Relaxed structures: P42/n Zr3Ge(110) on Pm-3m MgPd(110)

1 cell of Zr3Ge(110) on 6 of MgPd(110), with [001] along [1-11]; the film is strained by −0.3% and −1.8% in the plane and +0.9% along its normal. The learned potential PET-MAD placed the film on the substrate, for up to three pairs of terminations. DFT then relaxed up to 6 Å on each side of the interface, with the rest of the substrate held and the rest of the film rigid, and the same atoms of each slab alone.

The strained slab of P42/n Zr3Ge(110) alone (16 Ge and 48 Zr atoms), relaxed in r2SCAN+rVV10:
64
Lattice="3.1422 4.4437 0 -12.5688 8.8875 0 0 0 28" pbc="T T F"
Zr -0.447 6.936 6.825
Zr -8.445 8.963 6.823
Zr -3.227 5.955 7.154
Zr -8.444 11.909 7.151
Zr -0.91 3.882 7.347
Zr -5.717 10.416 7.346
Zr 1.93 5.161 7.468
Zr -5.975 7.312 7.469
Zr -6.021 4.3 8.485
Zr -10.957 10.652 8.483
Ge -3.233 4.037 9.106
Ge -9.78 8.11 9.103
Ge 0.673 4.105 9.742
Zr -1.372 6.021 9.698
Ge -5.4 8.851 9.743
Zr -7.888 10.139 9.697
Zr -1.355 2.289 10.139
Zr -7.504 6.924 10.138
Zr -4.448 6.331 10.222
Zr -9.204 12.935 10.221
Zr 1.406 2.184 11.842
Zr -3.349 8.794 11.843
Zr -3.457 3.726 11.914
Zr -9.559 8.411 11.909
Zr 0.064 4.962 12.344
Ge -2.405 6.26 12.318
Zr -6.411 9.16 12.344
Ge -8.463 11.035 12.318
Ge -1.17 2.549 12.984
Ge -7.682 6.662 12.98
Zr 0.002 0.024 13.504
Zr -4.924 6.396 13.5
Zr -2.221 4.672 14.702
Zr -6.885 11.406 14.705
Zr -2.025 7.697 14.781
Zr -9.67 10.204 14.781
Zr 0.529 2.995 15.182
Zr -4.4 9.367 15.184
Zr 0.721 6.021 15.264
Zr -7.182 8.172 15.264
Zr -4.632 6.193 16.44
Zr -12.27 8.729 16.437
Ge -3.455 3.673 17
Ge -9.502 8.453 17.005
Ge 0.925 4.438 17.64
Zr -1.543 5.705 17.63
Ge -5.622 8.512 17.641
Zr -7.64 10.417 17.633
Zr -1.153 2.519 18.037
Zr -7.65 6.668 18.042
Zr -2.907 8.48 18.134
Zr -10.708 10.776 18.132
Zr 2.974 4.384 19.674
Zr -4.894 6.594 19.677
Zr -3.323 3.868 19.85
Zr -9.645 8.255 19.855
Zr -0.029 4.797 20.263
Ge -2.223 6.474 20.262
Zr -6.282 9.286 20.269
Ge -8.594 10.795 20.267
Ge -1.306 2.321 20.871
Ge -7.511 6.867 20.874
Zr 1.37 2.078 21.155
Zr -3.248 8.869 21.162

The interface (16 Ge, 36 Mg, 36 Pd and 48 Zr atoms), relaxed in r2SCAN+rVV10:
136
Lattice="3.1422 4.4437 0 -12.5688 8.8875 0 0 0 40.96" pbc="T T F"
Mg -3.143 2.223 6.802
Mg -0.001 2.223 6.802
Mg -9.427 6.667 6.802
Mg -6.285 6.667 6.802
Mg -3.143 6.667 6.802
Mg -9.427 11.111 6.802
Pd -4.713 4.445 7.031
Pd -1.571 4.445 7.031
Pd 1.571 4.445 7.031
Pd -10.997 8.888 7.031
Pd -7.855 8.888 7.031
Pd -4.713 8.888 7.031
Pd -1.571 2.221 9.092
Pd 1.571 2.221 9.092
Mg -3.142 4.442 9.128
Mg 0 4.442 9.128
Mg 3.142 4.442 9.128
Pd -7.855 6.664 9.092
Pd -4.713 6.665 9.092
Pd -1.571 6.664 9.092
Mg -9.427 8.886 9.128
Mg -6.284 8.886 9.128
Mg -3.142 8.886 9.128
Pd -7.855 11.108 9.092
Mg -3.142 2.222 11.311
Mg 0 2.222 11.311
Pd -4.713 4.444 11.311
Pd -1.571 4.444 11.311
Pd 1.571 4.444 11.311
Mg -9.427 6.666 11.311
Mg -6.284 6.666 11.311
Mg -3.142 6.666 11.311
Pd -10.998 8.887 11.311
Pd -7.855 8.887 11.311
Pd -4.713 8.887 11.311
Mg -9.427 11.109 11.311
Pd -1.603 2.222 13.535
Mg -3.167 4.442 13.524
Mg -0.024 4.445 13.523
Pd -7.87 6.658 13.504
Pd -4.724 6.661 13.508
Pd -1.56 6.673 13.547
Mg -12.533 8.909 13.524
Mg -6.311 8.886 13.54
Pd -10.972 11.123 13.507
Pd -7.828 11.131 13.505
Mg -9.404 8.905 13.562
Mg -3.152 8.876 13.556
Pd 1.56 4.413 15.649
Mg -0.025 2.196 15.69
Pd -1.638 4.475 15.684
Mg -6.316 6.642 15.676
Mg -9.411 6.698 15.745
Mg -3.144 6.673 15.725
Pd -4.793 8.879 15.742
Mg -9.331 11.151 15.7
Pd -4.695 4.417 15.78
Pd -10.941 8.942 15.793
Pd -7.838 8.921 15.831
Mg -3.089 2.223 15.919
Mg -0.102 4.237 17.763
Pd -4.804 6.635 17.8
Pd -10.879 11.173 17.776
Mg -0.13 0.157 17.937
Pd -7.808 6.738 17.872
Mg -3.285 8.836 17.938
Pd -1.681 6.561 18.023
Pd -7.739 11.249 17.986
Mg -9.426 9.073 18.243
Mg -3.313 4.448 18.276
Mg -6.337 8.93 18.269
Pd -2.071 2.211 19.078
Zr 0.714 2.112 20.252
Zr -5.746 6.298 20.278
Zr -0.89 4.861 20.448
Zr -8.868 6.843 20.365
Zr -8.697 11.664 20.511
Ge 1.86 4.643 20.604
Zr -2.235 7.468 20.555
Ge -4.618 8.811 20.636
Ge -3.5 5.057 21.314
Ge -9.962 9.214 21.26
Zr -7.171 8.928 21.798
Zr -2.23 2.551 21.872
Zr 0.3 0.591 23.003
Zr -4.474 7.188 22.998
Zr 0.631 3.879 23.105
Zr -7.441 5.815 23.103
Zr -1.77 5.495 23.526
Zr -9.797 7.489 23.497
Zr -9.441 10.734 23.526
Zr -4.735 4.083 23.553
Zr -1.983 2.354 24.799
Zr -6.898 8.744 24.771
Ge 0.778 2.107 25.284
Ge -5.734 6.223 25.279
Zr 2.648 4.05 25.919
Ge -1.358 6.954 25.945
Zr -3.824 8.249 25.919
Ge -7.867 11.062 25.948
Zr -0.414 4.419 26.423
Zr -3.448 5.044 26.351
Zr -8.31 6.588 26.423
Zr -9.92 9.242 26.354
Zr -2.466 2.432 28.044
Zr -7.138 9.153 28.043
Zr 0.568 1.807 28.116
Zr -5.534 6.492 28.111
Ge 1.619 4.341 28.519
Zr -2.386 7.241 28.546
Ge -4.439 9.116 28.519
Zr -8.481 11.931 28.545
Ge -3.657 4.743 29.181
Ge -9.714 9.517 29.185
Zr -0.894 4.497 29.679
Zr -8.564 6.989 29.683
Zr 1.81 2.735 30.912
Zr -5.994 5.03 30.909
Zr -1.163 1.324 31.03
Zr -5.655 8.302 31.028
Zr -3.437 3.06 31.399
Zr -8.047 9.872 31.4
Zr -3.176 6.282 31.456
Zr -10.998 8.549 31.457
Zr -0.625 4.363 32.638
Zr -8.341 6.789 32.636
Ge 0.544 1.819 33.248
Ge -5.55 6.53 33.245
Zr 2.434 3.836 33.65
Zr -3.675 8.519 33.644
Ge -1.586 6.721 33.898
Ge -7.742 11.353 33.899
Zr -3.547 4.821 34.046
Zr -9.736 9.388 34.045
Zr -2.027 2.084 34.201
Zr -6.653 8.866 34.194

The strained slab of P42/n Zr3Ge(110) alone (16 Ge and 48 Zr atoms), relaxed in r2SCAN+rVV10:
64
Lattice="3.1422 4.4437 0 -12.5688 8.8875 0 0 0 28" pbc="T T F"
Zr -0.894 4.821 7.145
Zr -8.847 6.905 7.143
Zr 0.672 2.116 7.229
Zr -5.775 6.33 7.228
Ge 1.822 4.644 7.318
Ge -4.634 8.847 7.316
Zr -2.246 7.482 7.53
Zr -8.665 11.736 7.533
Ge -3.487 5.051 7.989
Ge -9.93 9.273 7.99
Zr -2.25 2.547 8.593
Zr -7.155 8.941 8.592
Zr 0.271 0.563 9.778
Zr -4.444 7.225 9.775
Zr 0.55 3.843 9.861
Zr -7.446 5.869 9.861
Zr -1.759 5.534 10.234
Zr -9.81 7.482 10.235
Zr -4.72 4.142 10.328
Zr -9.482 10.735 10.332
Zr -6.9 8.771 11.548
Zr -2.005 2.363 11.553
Ge -5.75 6.242 12.049
Ge 0.761 2.126 12.053
Zr 2.632 4.069 12.689
Ge -1.374 6.973 12.714
Zr -3.841 8.268 12.688
Ge -7.884 11.081 12.717
Zr -3.464 5.063 13.12
Zr -9.936 9.261 13.124
Zr -0.431 4.439 13.192
Zr -8.326 6.607 13.193
Zr -2.482 2.451 14.814
Zr -7.154 9.172 14.813
Zr 0.552 1.826 14.885
Zr -5.55 6.511 14.88
Ge 1.603 4.36 15.288
Zr -2.403 7.26 15.315
Ge -4.455 9.136 15.289
Zr -8.497 11.95 15.315
Ge -3.673 4.762 15.951
Ge -9.73 9.536 15.955
Zr -0.91 4.516 16.448
Zr -8.58 7.008 16.452
Zr 1.794 2.754 17.681
Zr -6.01 5.049 17.678
Zr -1.179 1.344 17.799
Zr -5.671 8.322 17.797
Zr -3.453 3.08 18.169
Zr -3.192 6.301 18.225
Zr -11.014 8.569 18.227
Zr -8.063 9.891 18.169
Zr -0.641 4.382 19.407
Zr -8.358 6.808 19.405
Ge 0.528 1.838 20.017
Ge -5.566 6.55 20.015
Zr 2.418 3.855 20.419
Zr -3.691 8.538 20.413
Ge -1.603 6.74 20.667
Ge -7.758 11.373 20.669
Zr -3.563 4.84 20.815
Zr -9.752 9.407 20.815
Zr -2.044 2.103 20.97
Zr -6.669 8.886 20.964

The interface (16 Ge, 36 Mg, 36 Pd and 48 Zr atoms), relaxed in r2SCAN+rVV10:
136
Lattice="3.1422 4.4437 0 -12.5688 8.8875 0 0 0 40.32" pbc="T T F"
Mg -3.143 2.223 6.565
Mg -0.001 2.223 6.565
Mg -9.427 6.667 6.565
Mg -6.285 6.667 6.565
Mg -3.143 6.667 6.565
Mg -9.427 11.111 6.565
Pd -4.713 4.445 6.795
Pd -1.571 4.445 6.795
Pd 1.571 4.445 6.795
Pd -10.997 8.888 6.795
Pd -7.855 8.888 6.795
Pd -4.713 8.888 6.795
Pd -1.571 2.221 8.856
Pd 1.571 2.221 8.856
Mg -3.142 4.442 8.891
Mg 0 4.442 8.891
Mg 3.142 4.442 8.891
Pd -7.855 6.664 8.856
Pd -4.713 6.665 8.856
Pd -1.571 6.664 8.856
Mg -9.427 8.886 8.891
Mg -6.284 8.886 8.891
Mg -3.142 8.886 8.891
Pd -7.855 11.108 8.856
Mg -3.142 2.222 11.075
Mg 0 2.222 11.075
Pd -4.713 4.444 11.075
Pd -1.571 4.444 11.075
Pd 1.571 4.444 11.075
Mg -9.427 6.666 11.075
Mg -6.284 6.666 11.075
Mg -3.142 6.666 11.075
Pd -10.998 8.887 11.075
Pd -7.855 8.887 11.075
Pd -4.713 8.887 11.075
Mg -9.427 11.109 11.075
Mg 0.001 0.015 13.31
Pd -1.591 2.219 13.306
Mg -3.146 4.45 13.287
Mg -0.014 4.441 13.285
Mg -6.259 4.462 13.299
Pd -7.861 6.662 13.289
Pd -4.684 6.689 13.3
Pd -1.572 6.673 13.288
Mg -9.41 8.895 13.277
Mg -6.295 8.892 13.281
Pd -10.98 11.126 13.309
Pd -7.865 11.123 13.299
Pd -4.72 8.903 15.447
Mg 0.017 2.203 15.523
Pd -1.605 4.426 15.477
Pd 1.514 4.445 15.486
Pd -4.662 4.5 15.517
Mg -6.27 6.68 15.498
Pd -10.926 8.911 15.468
Pd -7.851 8.885 15.511
Mg -6.328 11.134 15.521
Mg -3.059 6.7 15.573
Mg -0.066 6.673 15.57
Mg -9.407 11.098 15.584
Mg -9.386 13.182 17.495
Mg -3.215 8.877 17.649
Pd -1.6 2.174 17.659
Mg -0.124 4.382 17.7
Pd -4.679 6.684 17.711
Pd -7.872 6.763 17.65
Mg -6.227 9.042 17.702
Mg -3.076 4.525 17.814
Mg -9.272 9.066 17.847
Pd 1.42 2.221 17.998
Pd -1.41 6.756 18.143
Pd -7.648 11.273 18.054
Zr 1.768 5.162 19.823
Zr -6.36 6.919 19.779
Ge -11.226 9.199 19.831
Ge -5.035 4.512 19.892
Ge -0.948 5.222 20.367
Zr -3.258 6.606 20.378
Ge -7.405 9.412 20.358
Zr -9.434 11.232 20.354
Zr 0.167 2.791 20.811
Zr -9.339 7.475 20.8
Zr -4.698 9.227 20.787
Zr -2.893 3.25 20.876
Zr -5.048 4.84 22.619
Zr -11.507 9.033 22.574
Zr 1.16 5.164 22.683
Zr -6.615 7.508 22.665
Zr -1.877 5.543 23.04
Ge -3.907 7.43 23.007
Zr -7.977 10.239 23.02
Ge -10.423 11.526 23.008
Ge -3.17 3.08 23.677
Ge -9.241 7.84 23.652
Zr -0.382 2.793 24.205
Zr -4.896 9.75 24.209
Zr -2.354 7.789 25.401
Zr -10.259 9.942 25.397
Zr 2.506 4.081 25.476
Zr -5.139 6.588 25.476
Zr 0.131 5.75 25.879
Zr -7.509 8.266 25.878
Zr -2.651 4.555 25.959
Zr -7.316 11.292 25.959
Zr -0.114 2.602 27.157
Zr -4.613 9.565 27.163
Ge -5 4.853 27.68
Ge -11.512 8.969 27.676
Ge -1.077 4.92 28.345
Zr -3.13 6.796 28.316
Ge -7.136 9.7 28.341
Zr -9.602 10.995 28.315
Zr -9.226 7.79 28.747
Zr -3.129 3.1 28.751
Zr 1.623 4.89 28.82
Zr -6.192 7.165 28.819
Zr -0.351 3.039 30.475
Zr -5.176 4.591 30.528
Zr -11.332 9.222 30.526
Zr -5.112 9.637 30.476
Zr -1.667 5.847 30.942
Ge -4.165 7.113 30.917
Zr -8.202 9.94 30.943
Ge -10.228 11.868 30.916
Ge -2.907 3.426 31.576
Ge -9.475 7.47 31.573
Zr 1.362 5.292 32.182
Zr -6.671 7.268 32.185
Zr 1.036 1.946 33.163
Zr -3.621 8.691 33.165
Zr -3.824 5.546 33.324
Zr -8.637 12.081 33.318
Zr -1.13 4.1 33.559
Zr -6.38 10.016 33.556
Zr -1.156 7.038 33.814
Zr -9.145 9.045 33.82

The strained slab of P42/n Zr3Ge(110) alone (16 Ge and 48 Zr atoms), relaxed in r2SCAN+rVV10:
64
Lattice="3.1422 4.4437 0 -12.5688 8.8875 0 0 0 28" pbc="T T F"
Zr 1.661 5.052 6.872
Zr -6.316 7.1 6.873
Ge -5.176 4.657 7.125
Ge -11.366 9.235 7.126
Ge -0.935 5.228 7.728
Zr -3.28 6.674 7.749
Ge -7.348 9.49 7.728
Zr -9.493 11.219 7.749
Zr -2.986 3.308 8.148
Zr -9.364 7.62 8.149
Zr 0.102 2.721 8.345
Zr -4.639 9.348 8.346
Zr -5.026 4.842 9.945
Zr 1.196 5.206 9.882
Zr -6.616 7.487 9.883
Zr -11.49 9.033 9.947
Zr -1.866 5.54 10.379
Ge -3.904 7.431 10.371
Zr -7.952 10.261 10.377
Ge -10.415 11.556 10.37
Ge -3.163 3.079 10.999
Ge -9.207 7.861 11
Zr -0.381 2.816 11.568
Zr -4.89 9.77 11.571
Zr -2.336 7.805 12.744
Zr -10.241 9.958 12.741
Zr 2.524 4.096 12.82
Zr -5.121 6.604 12.82
Zr 0.149 5.766 13.223
Zr -7.491 8.282 13.221
Zr -2.633 4.571 13.303
Zr -7.299 11.307 13.303
Zr -0.096 2.618 14.501
Zr -4.596 9.581 14.506
Ge -4.983 4.868 15.024
Ge -11.494 8.985 15.02
Ge -1.059 4.936 15.688
Zr -3.112 6.812 15.659
Ge -7.118 9.716 15.685
Zr -9.585 11.011 15.659
Zr -3.111 3.116 16.094
Zr -9.208 7.806 16.091
Zr 1.641 4.906 16.164
Zr -6.175 7.181 16.163
Zr -0.333 3.055 17.819
Zr -5.094 9.653 17.819
Zr -5.158 4.607 17.871
Zr -11.314 9.238 17.869
Zr -1.65 5.863 18.286
Ge -4.147 7.129 18.261
Zr -8.184 9.956 18.287
Ge -10.21 11.883 18.26
Ge -2.889 3.442 18.92
Ge -9.457 7.486 18.916
Zr 1.38 5.308 19.526
Zr -6.653 7.284 19.529
Zr 1.054 1.962 20.506
Zr -3.603 8.707 20.509
Zr -3.806 5.562 20.668
Zr -8.619 12.097 20.662
Zr -1.112 4.116 20.902
Zr -6.363 10.032 20.9
Zr -1.139 7.054 21.158
Zr -9.127 9.061 21.164
